Relaxed surfaces of Ag5Au4Zn2 (C2/m)

Miller indices refer to the conventional cell with roughly a = 9.1 Å, b = 4.1 Å, c = 10.3 Å, beta = 105.3°. A slab's termination, or an adsorbate's site, needn't be the most stable one. Unless it was free, the lattice is the bulk crystal's, which may come from another functional.

A (31-2) slab (20 Ag, 16 Au and 8 Zn atoms), relaxed in r2SCAN:
44
Lattice="7.5751 0 0 0.6683 10.3916 0 0 0 21.4516" pbc="T T F"
Ag 3.321 0.515 7.029
Ag 4.935 5.197 7.134
Ag 7.108 7.154 7.132
Ag 7.654 4.243 7.175
Ag 2.251 6.228 7.19
Au 4.441 8.116 7.216
Au 6.713 9.967 7.237
Au 0.628 1.426 7.282
Zn 5.548 2.408 7.342
Au 2.829 3.269 7.278
Zn 1.77 9.126 7.332
Au 4.785 0.99 9.494
Ag 1.668 4.671 9.532
Ag 6.566 5.669 9.49
Ag 3.824 6.607 9.548
Au 1.129 7.598 9.502
Zn 6.017 8.49 9.464
Au 3.338 9.486 9.539
Zn 2.169 1.847 9.591
Ag 4.376 3.807 9.597
Ag 7.476 0.001 9.68
Au 7.066 2.777 9.678
Au 5.482 7.03 11.774
Ag 5.072 9.806 11.772
Au 1.636 0.321 11.912
Au 3.844 2.209 11.95
Ag 1.15 3.2 11.903
Ag 3.306 5.136 11.92
Ag 0.597 6 11.854
Zn 2.804 7.96 11.861
Zn 6.532 1.317 11.987
Ag 5.982 4.138 11.962
Au 7.764 8.817 11.958
Zn 3.203 0.682 14.119
Zn 7.001 7.399 14.11
Au 0.532 1.692 14.235
Au 2.144 6.538 14.174
Au 4.346 8.381 14.17
Au 6.504 10.232 14.215
Ag 5.44 2.654 14.32
Ag 2.722 3.58 14.262
Ag 7.613 4.611 14.317
Ag 4.895 5.564 14.276
Ag 1.653 9.292 14.423

A (31-2) slab with H added as an adsorbate (20 Ag, 16 Au, 1 H and 8 Zn atoms), relaxed in r2SCAN with the first 22 atoms held:
45
Lattice="7.5751 0 0 0.6683 10.3916 0 0 0 21.4516" pbc="T T F"
Ag 3.321 0.515 5.779
Ag 7.654 4.243 5.925
Ag 4.935 5.197 5.884
Ag 2.251 6.228 5.94
Ag 7.108 7.154 5.882
Au 0.628 1.426 6.032
Au 2.829 3.269 6.028
Au 4.441 8.116 5.966
Au 6.713 9.967 5.987
Zn 5.548 2.408 6.092
Zn 1.77 9.126 6.082
Au 4.785 0.99 8.244
Ag 6.566 5.669 8.24
Zn 6.017 8.49 8.214
Zn 2.169 1.847 8.341
Ag 4.376 3.807 8.347
Ag 1.668 4.671 8.282
Ag 3.824 6.607 8.298
Au 1.129 7.598 8.252
Au 3.338 9.486 8.289
Ag 7.476 0.001 8.43
Au 7.066 2.777 8.428
Ag 5.085 9.782 10.5
Ag 0.601 6.01 10.592
Au 5.472 6.994 10.573
Zn 2.816 7.964 10.589
Au 1.638 0.332 10.652
Zn 6.52 1.374 10.745
Au 3.868 2.222 10.695
Ag 1.192 3.221 10.671
Ag 6.001 4.133 10.716
Ag 3.312 5.136 10.694
Au 7.764 8.817 10.716
Zn 3.214 0.658 12.833
Au 2.111 6.613 12.903
Zn 6.967 7.415 12.877
Au 4.348 8.385 12.921
Au 6.508 10.28 12.933
Au 0.52 1.736 12.971
Ag 2.713 3.559 13.106
Ag 7.647 4.638 13.058
Ag 5.439 2.679 13.194
Ag 4.885 5.602 13.167
Ag 1.649 9.344 13.198
H 4.34 3.98 14.024

A (31-2) slab with H added as an adsorbate (20 Ag, 16 Au, 1 H and 8 Zn atoms), relaxed in r2SCAN with the first 22 atoms held:
45
Lattice="7.5751 0 0 0.6683 10.3916 0 0 0 21.4516" pbc="T T F"
Ag 3.321 0.515 5.779
Ag 7.654 4.243 5.925
Ag 4.935 5.197 5.884
Ag 2.251 6.228 5.94
Ag 7.108 7.154 5.882
Au 0.628 1.426 6.032
Au 2.829 3.269 6.028
Au 4.441 8.116 5.966
Au 6.713 9.967 5.987
Zn 5.548 2.408 6.092
Zn 1.77 9.126 6.082
Au 4.785 0.99 8.244
Ag 6.566 5.669 8.24
Zn 6.017 8.49 8.214
Zn 2.169 1.847 8.341
Ag 4.376 3.807 8.347
Ag 1.668 4.671 8.282
Ag 3.824 6.607 8.298
Au 1.129 7.598 8.252
Au 3.338 9.486 8.289
Ag 7.476 0.001 8.43
Au 7.066 2.777 8.428
Au 5.506 7.024 10.515
Ag 5.074 9.787 10.502
Ag 1.205 3.199 10.629
Ag 0.623 5.979 10.622
Zn 2.829 7.966 10.591
Au 1.633 0.364 10.698
Zn 6.559 1.326 10.715
Au 3.923 2.201 10.736
Ag 6.026 4.137 10.72
Ag 3.344 5.137 10.66
Au 7.793 8.789 10.695
Zn 3.273 0.657 12.877
Au 2.199 6.511 12.925
Zn 7.073 7.365 12.876
Au 4.379 8.347 12.921
Au 6.539 10.163 12.909
Au 0.672 1.661 13.016
Ag 2.828 3.605 13.001
Ag 4.954 5.563 13.033
Ag 5.503 2.611 13.106
Ag 7.671 4.625 13.129
Ag 1.694 9.255 13.162
H 7.417 2.807 14.018

A (31-2) slab with Cl added as an adsorbate (20 Ag, 16 Au, 1 Cl and 8 Zn atoms), relaxed in r2SCAN with the first 22 atoms held:
45
Lattice="7.5751 0 0 0.6683 10.3916 0 0 0 21.4516" pbc="T T F"
Ag 3.321 0.515 5.779
Ag 7.654 4.243 5.925
Ag 4.935 5.197 5.884
Ag 2.251 6.228 5.94
Ag 7.108 7.154 5.882
Au 0.628 1.426 6.032
Au 2.829 3.269 6.028
Au 4.441 8.116 5.966
Au 6.713 9.967 5.987
Zn 5.548 2.408 6.092
Zn 1.77 9.126 6.082
Au 4.785 0.99 8.244
Ag 6.566 5.669 8.24
Zn 6.017 8.49 8.214
Zn 2.169 1.847 8.341
Ag 4.376 3.807 8.347
Ag 1.668 4.671 8.282
Ag 3.824 6.607 8.298
Au 1.129 7.598 8.252
Au 3.338 9.486 8.289
Ag 7.476 0.001 8.43
Au 7.066 2.777 8.428
Au 5.486 7.036 10.505
Ag 5.087 9.819 10.532
Ag 1.177 3.209 10.639
Ag 0.591 5.994 10.587
Zn 2.819 7.965 10.568
Au 1.661 0.336 10.705
Zn 6.465 1.329 10.676
Ag 5.976 4.118 10.724
Ag 3.313 5.145 10.669
Au 7.789 8.801 10.683
Au 3.846 2.205 10.79
Au 0.372 1.713 12.864
Au 2.103 6.574 12.912
Zn 6.995 7.417 12.863
Au 4.323 8.367 12.901
Au 6.53 10.172 12.944
Zn 3.214 0.568 12.957
Ag 2.635 3.736 13.023
Ag 4.879 5.622 13.02
Ag 7.55 4.663 13.062
Ag 5.408 2.741 13.158
Ag 1.644 9.313 13.186
Cl 3.387 1.935 14.848

A (31-2) slab with Cl added as an adsorbate (20 Ag, 16 Au, 1 Cl and 8 Zn atoms), relaxed in r2SCAN with the first 22 atoms held:
45
Lattice="7.5751 0 0 0.6683 10.3916 0 0 0 21.4516" pbc="T T F"
Ag 3.321 0.515 5.779
Ag 7.654 4.243 5.925
Ag 4.935 5.197 5.884
Ag 2.251 6.228 5.94
Ag 7.108 7.154 5.882
Au 0.628 1.426 6.032
Au 2.829 3.269 6.028
Au 4.441 8.116 5.966
Au 6.713 9.967 5.987
Zn 5.548 2.408 6.092
Zn 1.77 9.126 6.082
Au 4.785 0.99 8.244
Ag 6.566 5.669 8.24
Zn 6.017 8.49 8.214
Zn 2.169 1.847 8.341
Ag 4.376 3.807 8.347
Ag 1.668 4.671 8.282
Ag 3.824 6.607 8.298
Au 1.129 7.598 8.252
Au 3.338 9.486 8.289
Ag 7.476 0.001 8.43
Au 7.066 2.777 8.428
Zn 2.803 7.947 10.535
Ag 5.104 9.811 10.489
Ag 0.561 6 10.628
Au 5.476 7.018 10.594
Au 1.641 0.332 10.656
Zn 6.524 1.337 10.701
Au 3.814 2.217 10.667
Ag 1.126 3.222 10.66
Ag 5.973 4.146 10.725
Ag 3.3 5.127 10.662
Au 7.793 8.808 10.728
Au 4.242 8.482 12.835
Zn 3.173 0.757 12.895
Au 2.162 6.575 12.853
Zn 6.991 7.619 12.906
Au 0.5 1.7 12.982
Ag 2.706 3.553 13.018
Ag 4.784 5.508 13.045
Au 6.469 10.284 12.955
Ag 5.393 2.646 13.06
Ag 7.644 4.533 13.088
Ag 1.613 9.339 13.218
Cl 6.613 6.416 14.839
